Relaxed structures: P42/mnm MoO2(100) on P3221 SiO2(10-10)

2 cells of MoO2(100) on 1 of SiO2(10-10), with [010] along [1-210]; the film is strained by −0.5% and −0.8% in the plane and +0.6% along its normal. The learned potential PET-MAD placed the film on the substrate, for up to three pairs of terminations. DFT then relaxed up to 6 Å on each side of the interface, with the rest of the substrate held and the rest of the film rigid, and the same atoms of each slab alone.

The interface (10 Mo, 50 O and 15 Si atoms), relaxed in r2SCAN+rVV10:
75
Lattice="4.874 0 0 0 5.3827 0 0 0 48" pbc="T T F"
O 4.473 4.505 6.959
Si 4.843 3.753 8.21
O 4.135 2.419 8.752
O 1.075 4.196 9.306
O 2.128 1.178 9.896
Si 3.595 1.794 10.142
Si 1.16 5.38 10.418
O 4.555 0.599 10.648
O 3.562 2.972 11.244
O 1.696 4.76 11.801
Si 2.619 3.579 12.404
O 1.676 2.396 12.969
O 3.544 4.193 13.569
O 4.529 1.19 14.137
Si 1.132 1.794 14.363
Si 3.569 0 14.663
O 2.092 0.604 14.889
O 1.107 2.984 15.458
O 4.112 4.779 16.056
Si 0.173 3.588 16.624
O 4.112 2.398 17.192
O 1.107 4.193 17.79
O 2.092 1.19 18.358
Si 3.569 1.794 18.584
Si 1.132 0 18.884
O 4.529 0.604 19.11
O 3.544 2.984 19.679
O 1.675 4.779 20.277
Si 2.61 3.588 20.845
O 1.675 2.398 21.413
O 3.544 4.193 22.011
O 4.529 1.19 22.58
Si 1.132 1.794 22.805
Si 3.57 0.002 23.104
O 2.091 0.601 23.326
O 1.093 2.973 23.911
O 4.124 4.79 24.495
Si 0.13 3.558 25.064
O 4.005 2.39 25.566
O 1.036 4.089 26.289
O 1.98 1.125 26.67
Si 3.445 1.77 26.941
Si 1.006 5.364 27.28
O 4.361 0.512 27.423
O 3.408 2.896 28.112
O 1.554 4.848 28.747
O 1.079 2.001 29.05
Mo 2.406 3.171 29.749
Mo 2.196 0.843 30.112
O 3.425 4.713 30.729
O 3.498 2.057 30.961
O 1.068 3.472 31.292
O 0.994 0.801 31.491
Mo 4.752 4.673 32.34
Mo 4.778 2.276 32.389
O 3.712 0.765 33.355
O 3.62 3.489 33.441
O 1.223 2.141 33.832
O 1.212 4.791 33.792
Mo 2.315 0.785 34.831
Mo 2.315 3.476 34.831
O 3.376 2.13 35.931
O 3.376 4.821 35.931
O 0.948 0.782 36.257
O 0.948 3.474 36.257
Mo 4.733 2.128 37.269
Mo 4.733 4.819 37.269
O 3.676 0.783 38.435
O 3.676 3.475 38.435
O 1.161 2.132 38.843
O 1.161 4.823 38.843
Mo 2.327 0.785 39.707
Mo 2.327 3.476 39.707
O 2.506 2.131 41.049
O 2.506 4.823 41.049

The strained slab of P42/mnm MoO2(100) alone (10 Mo and 20 O atoms), relaxed in r2SCAN+rVV10:
30
Lattice="4.874 0 0 0 5.3827 0 0 0 25.6" pbc="T T F"
O 2.018 2.086 6.66
O 2.024 4.841 6.657
Mo 2.309 0.771 8.038
Mo 2.347 3.465 7.951
O 3.597 2.126 8.7
O 3.597 4.802 8.701
O 0.968 0.771 9.342
O 1.085 3.464 9.279
Mo 4.773 2.247 10.384
Mo 4.774 4.68 10.385
O 3.693 0.772 11.32
O 3.602 3.463 11.401
O 1.208 2.132 11.78
O 1.208 4.792 11.78
Mo 2.305 0.771 12.83
Mo 2.305 3.463 12.83
O 3.366 2.117 13.929
O 3.366 4.808 13.929
O 0.938 0.769 14.255
O 0.938 3.461 14.255
Mo 4.723 2.115 15.267
Mo 4.723 4.806 15.267
O 3.666 0.77 16.433
O 3.666 3.462 16.433
O 1.151 2.119 16.841
O 1.151 4.81 16.841
Mo 2.316 0.772 17.705
Mo 2.316 3.463 17.705
O 2.495 2.118 19.047
O 2.495 4.809 19.047

The interface (10 Mo, 50 O and 15 Si atoms), relaxed in r2SCAN+rVV10:
75
Lattice="4.874 0 0 0 5.3827 0 0 0 46.08" pbc="T T F"
O 0.984 3.945 6.586
O 2.753 0.761 6.825
Si 1.468 5.165 7.376
Si 3.839 1.584 7.594
O 0.406 1.032 7.682
O 3.558 2.802 8.538
O 1.97 4.863 8.94
Si 2.636 3.586 9.635
O 1.626 2.469 10.21
O 3.572 4.16 10.822
O 4.532 1.18 11.345
Si 1.129 1.802 11.59
Si 3.569 0 11.89
O 2.092 0.604 12.116
O 1.107 2.984 12.685
O 4.112 4.779 13.283
Si 0.173 3.588 13.851
O 4.112 2.398 14.419
O 1.107 4.193 15.017
O 2.092 1.19 15.586
Si 3.569 1.794 15.812
Si 1.132 0 16.111
O 4.529 0.604 16.337
O 3.544 2.984 16.906
O 1.675 4.779 17.504
Si 2.61 3.588 18.072
O 1.675 2.398 18.64
O 3.544 4.193 19.238
O 4.529 1.19 19.807
Si 1.132 1.794 20.032
Si 3.569 0 20.332
O 2.092 0.604 20.558
O 1.107 2.984 21.127
O 4.111 4.771 21.724
Si 0.098 3.517 22.269
O 3.989 2.299 22.678
O 0.917 4.001 23.573
O 2.033 0.969 23.81
Si 3.436 1.707 24.075
Si 1.031 5.311 24.518
O 4.474 0.631 24.686
O 3.214 2.955 25.069
O 1.587 4.848 25.989
Si 2.461 3.508 26.38
O 1.37 2.475 26.972
O 3.763 1.114 27.272
O 3.675 3.859 27.423
Mo 4.844 2.348 28.29
Mo 4.678 5.371 28.478
O 0.992 3.911 29.264
O 1.04 1.196 29.483
O 3.518 2.575 29.735
O 3.421 5.316 29.872
Mo 2.357 3.808 30.796
Mo 2.366 1.385 30.85
O 1.333 5.277 31.844
O 1.252 2.623 31.924
O 3.712 3.923 32.23
O 3.728 1.268 32.27
Mo 4.798 2.602 33.29
Mo 4.798 5.293 33.29
O 0.984 1.256 34.39
O 0.984 3.947 34.39
O 3.43 2.6 34.716
O 3.43 5.291 34.716
Mo 2.341 1.254 35.728
Mo 2.341 3.945 35.728
O 1.284 2.601 36.894
O 1.284 5.292 36.894
O 3.643 1.258 37.302
O 3.643 3.949 37.302
Mo 4.809 2.602 38.165
Mo 4.809 5.293 38.165
O 0.114 1.257 39.508
O 0.114 3.948 39.508
